Relaxed structures from a DFT study of one HCl molecule on free-standing graphene with a ten-atom hole (two fused rings) whose 8 rim atoms each carry one H

They can include metastable forms, forms that only their symmetry keeps from distorting, and reference structures, such as a clean host or a free molecule. Many lattices were held, and may come from another functional. Learned potentials proposed many of the starting structures, and made any amorphous part.

A sheet (86 C, 1 Cl and 9 H atoms), relaxed in r2SCAN+rVV10:
96
Lattice="14.7362 8.508 0 -14.7362 8.508 0 0 0 14" pbc="T T F"
H 0.987 15.077 5.705
H -12.565 8.636 5.767
C -11.636 6.727 5.944
C -11.615 8.131 5.899
C 1.896 14.514 5.886
C 1.852 13.138 6.047
C -10.414 6.021 6.1
C -9.205 8.154 6.149
C -10.447 8.853 6.055
C -10.44 10.303 6.145
C 0.601 12.409 6.13
H 2.186 1.971 6.206
C 3.119 2.514 6.21
C -9.199 6.739 6.165
C -7.981 8.865 6.218
C -7.978 10.289 6.226
C 1.844 10.284 6.229
C -9.204 11 6.208
C 0.614 10.99 6.204
C 3.074 10.998 6.223
C 3.077 12.415 6.151
C -0.614 13.07 6.186
C 4.306 13.117 6.165
H -0.612 14.149 6.169
C 3.086 3.905 6.292
C 5.53 3.907 6.268
C -7.98 4.615 6.293
C 4.305 4.62 6.292
C 6.761 4.616 6.311
C -7.973 6.031 6.256
C 4.304 6.042 6.321
C 6.761 6.037 6.349
C -6.754 6.74 6.297
C 3.078 6.748 6.324
C 5.529 6.748 6.338
C -6.757 8.159 6.274
C -4.298 8.157 6.338
C -1.841 8.154 6.35
C 0.614 8.164 6.318
C 3.076 8.164 6.306
C 5.529 8.163 6.342
C -5.527 8.866 6.303
C -3.073 8.864 6.334
C -0.611 8.864 6.312
C 1.844 8.873 6.284
C 4.301 8.872 6.309
C -5.526 10.281 6.297
C -3.074 10.28 6.313
C -0.613 10.284 6.263
C 4.298 10.292 6.279
C -6.757 10.992 6.277
C -4.3 10.987 6.313
C -1.842 10.989 6.283
C 5.527 10.998 6.3
C -6.757 12.414 6.311
C -4.302 12.409 6.337
C -1.833 12.404 6.275
C 5.533 12.41 6.257
C -6.756 3.909 6.369
C 0.619 3.959 6.444
C -5.533 4.621 6.399
C 1.839 4.625 6.365
C -5.527 6.033 6.36
C -3.072 6.03 6.416
C -0.611 6.037 6.412
C 1.846 6.04 6.35
C 9.208 6.029 6.404
C -4.296 6.738 6.373
C -1.841 6.743 6.398
C 0.616 6.743 6.364
C 7.981 6.741 6.393
C 7.984 8.165 6.414
C 6.759 8.87 6.374
C 6.754 10.29 6.361
C 7.973 11 6.399
C -5.526 13.122 6.354
C -3.081 13.122 6.351
C -3.114 14.512 6.435
C -4.321 2.501 6.505
H 0.62 2.881 6.485
C -4.305 3.913 6.464
C -1.848 3.886 6.524
C -3.075 4.613 6.47
C -0.597 4.618 6.471
C 10.444 6.726 6.462
C 10.452 8.177 6.519
C 9.208 8.876 6.467
C 9.201 10.291 6.463
H -2.18 15.05 6.484
C -3.094 1.793 6.58
C -1.888 2.505 6.601
C 11.627 8.899 6.597
H -0.977 1.922 6.665
H 12.586 8.4 6.659
H 1.184 15.692 7.835
Cl 0.287 16.495 8.295

A sheet (86 C, 1 Cl and 9 H atoms), relaxed in r2SCAN+rVV10:
96
Lattice="14.7362 8.508 0 -14.7362 8.508 0 0 0 14" pbc="T T F"
H 0.98 15.08 5.743
H -12.569 8.635 5.768
C -11.641 6.725 5.949
C -11.62 8.129 5.901
C 1.89 14.514 5.898
C -10.45 8.851 6.048
C 1.849 13.137 6.047
C -10.417 6.019 6.094
C -9.208 8.152 6.136
C -10.442 10.3 6.129
C 0.598 12.407 6.125
C 3.074 12.413 6.139
H 2.184 1.969 6.193
C 3.116 2.512 6.192
C 5.528 3.905 6.238
C -7.976 6.028 6.232
C -9.203 6.737 6.151
C -6.76 8.157 6.247
C -7.984 8.862 6.197
C -7.98 10.286 6.202
C -0.615 10.282 6.238
C 1.841 10.282 6.208
C -9.207 10.998 6.185
C -6.759 10.99 6.247
C 0.611 10.988 6.187
C 3.071 10.996 6.203
C 5.531 12.407 6.234
C -0.616 13.068 6.18
C 4.303 13.115 6.153
H -0.613 14.146 6.174
C -6.758 3.906 6.331
C 3.083 3.904 6.263
C -7.983 4.612 6.266
C 1.836 4.623 6.328
C 4.303 4.617 6.261
C 6.759 4.613 6.276
C -5.529 6.03 6.322
C 1.844 6.038 6.312
C 4.301 6.04 6.287
C 6.758 6.035 6.31
C -6.756 6.738 6.268
C -4.298 6.735 6.332
C 0.614 6.741 6.323
C 3.075 6.747 6.289
C 5.527 6.745 6.301
C 7.979 6.738 6.348
C -4.301 8.154 6.302
C -1.844 8.152 6.311
C 0.612 8.162 6.283
C 3.073 8.162 6.274
C 5.527 8.161 6.306
C -5.529 8.863 6.272
C -3.075 8.861 6.298
C -0.614 8.862 6.279
C 1.842 8.871 6.255
C 4.298 8.87 6.278
C 6.757 8.868 6.334
C -5.529 10.279 6.266
C -3.077 10.277 6.281
C 4.295 10.289 6.253
C 6.752 10.288 6.324
C -4.303 10.984 6.281
C -1.845 10.986 6.256
C 5.525 10.995 6.272
C -6.76 12.411 6.277
C -4.304 12.406 6.302
C -1.836 12.4 6.254
C -5.529 13.119 6.315
C -3.084 13.119 6.318
C -4.322 2.498 6.442
H 0.617 2.879 6.439
C -4.307 3.91 6.409
C 0.617 3.957 6.397
C -5.535 4.619 6.356
C -3.077 4.61 6.413
C -0.599 4.616 6.414
C -3.074 6.028 6.368
C -0.613 6.035 6.363
C 9.206 6.026 6.357
C -1.844 6.741 6.351
C 10.442 6.723 6.407
C 7.982 8.163 6.367
C 9.206 8.873 6.412
C 9.199 10.288 6.409
C 7.971 10.997 6.356
C -3.117 14.509 6.39
H -2.183 15.047 6.435
C -3.095 1.79 6.498
C -1.889 2.502 6.513
C -1.85 3.883 6.455
C 10.451 8.174 6.452
C 11.626 8.896 6.51
H -0.977 1.919 6.558
H 12.587 8.397 6.554
H 1.315 15.975 7.916
Cl 0.307 16.694 8.257

A sheet (86 C, 1 Cl and 9 H atoms), relaxed in r2SCAN+rVV10:
96
Lattice="14.7362 8.508 0 -14.7362 8.508 0 0 0 14" pbc="T T F"
Cl -0.324 0.207 5.765
H -1.39 0.861 6.053
C -11.644 6.721 7.537
C -11.629 8.123 7.529
H -12.589 8.622 7.497
C 1.887 14.517 7.528
H 0.975 15.101 7.496
H 2.183 1.972 7.575
C 3.116 2.51 7.619
C -10.416 6.013 7.58
C -9.2 6.731 7.607
C -9.208 8.146 7.605
C -10.452 8.845 7.572
C -7.983 8.856 7.643
C -10.443 10.296 7.607
C 0.612 10.984 7.648
C 3.073 10.991 7.643
C 0.598 12.403 7.603
C 3.076 12.409 7.604
C -0.618 13.062 7.612
C 1.849 13.136 7.57
C 4.306 13.109 7.607
H -0.618 14.139 7.568
C -6.755 3.899 7.737
C 3.083 3.901 7.684
C 5.528 3.9 7.688
C -7.979 4.605 7.676
C 1.835 4.619 7.743
C 4.303 4.613 7.699
C 6.759 4.608 7.723
C -7.973 6.022 7.653
C -5.526 6.023 7.731
C 1.844 6.034 7.743
C 4.302 6.035 7.719
C -6.753 6.731 7.682
C -4.296 6.729 7.748
C 3.076 6.742 7.719
C 5.527 6.74 7.733
C -4.3 8.149 7.724
C -1.843 8.147 7.747
C -6.758 8.151 7.672
C 0.612 8.157 7.724
C 3.074 8.158 7.704
C 5.528 8.156 7.728
C -5.528 8.858 7.698
C -3.074 8.857 7.728
C -0.613 8.857 7.72
C 1.843 8.867 7.694
C 4.3 8.865 7.701
C -7.98 10.28 7.66
C -5.528 10.273 7.702
C -3.077 10.272 7.713
C -0.615 10.278 7.683
C 1.842 10.278 7.659
C 4.297 10.284 7.674
C 6.755 10.281 7.732
C -9.207 10.993 7.652
C -6.759 10.984 7.694
C -4.302 10.979 7.715
C -1.845 10.981 7.692
C 5.528 10.989 7.683
C -6.76 12.406 7.725
C -4.304 12.401 7.738
C -1.837 12.395 7.676
C 5.534 12.4 7.654
C -3.085 13.115 7.735
H 0.611 2.873 7.815
C -4.304 3.904 7.845
C 0.615 3.951 7.813
C -5.532 4.612 7.766
C -3.072 6.023 7.796
C -0.612 6.031 7.811
C 6.758 6.029 7.751
C 9.205 6.021 7.811
C -1.843 6.737 7.791
C 0.614 6.737 7.761
C 7.979 6.733 7.794
C 7.983 8.157 7.798
C 6.759 8.862 7.751
C 9.202 10.282 7.845
C 7.975 10.991 7.767
C -5.529 13.114 7.76
C -3.118 14.507 7.803
H -2.185 15.05 7.799
C -4.319 2.492 7.902
C -1.85 3.881 7.947
C -3.075 4.605 7.858
C -0.599 4.612 7.869
C 10.441 6.718 7.865
C 10.449 8.168 7.946
C 9.208 8.867 7.858
C -3.095 1.786 8.044
C -1.891 2.504 8.092
C 11.619 8.889 8.092
H -0.979 1.936 8.235
H 12.568 8.384 8.231
